Relaxed surfaces of HfAu (P4/nmm)

Miller indices refer to the conventional cell with roughly a = 3.5 Å, c = 6.3 Å. A slab's termination, or an adsorbate's site, needn't be the most stable one. Unless it was free, the lattice is the bulk crystal's, which may come from another functional.

A (001) slab (4 Au and 4 Hf atoms), relaxed in PBEsol:
8
Lattice="3.4648 0 0 0 3.4648 0 0 0 25.9591" pbc="T T F"
Au 2.599 2.599 7.509
Hf 0.866 0.866 8.883
Hf 2.599 2.599 10.762
Au 0.866 0.866 12.191
Au 2.599 2.599 13.768
Hf 0.866 0.866 15.197
Hf 2.599 2.599 17.076
Au 0.866 0.866 18.45

A (110) slab (12 Au and 12 Hf atoms), relaxed in PBEsol:
24
Lattice="4.9 0 0 0 6.2764 0 0 0 27.25" pbc="T T F"
Au 0 2.276 7.419
Au 2.45 4 7.419
Hf 2.45 1.022 7.627
Hf 0 5.255 7.627
Hf 0 0.93 9.934
Hf 2.45 5.346 9.934
Au 2.45 2.364 9.975
Au 0 3.912 9.975
Hf 2.45 0.923 12.397
Au 0 2.339 12.407
Au 2.45 3.937 12.407
Hf 0 5.354 12.397
Au 2.45 2.339 14.843
Au 0 3.937 14.843
Hf 0 0.923 14.852
Hf 2.45 5.354 14.852
Hf 2.45 0.93 17.316
Au 0 2.364 17.275
Au 2.45 3.912 17.275
Hf 0 5.346 17.316
Hf 0 1.022 19.623
Hf 2.45 5.255 19.623
Au 2.45 2.276 19.831
Au 0 4 19.831
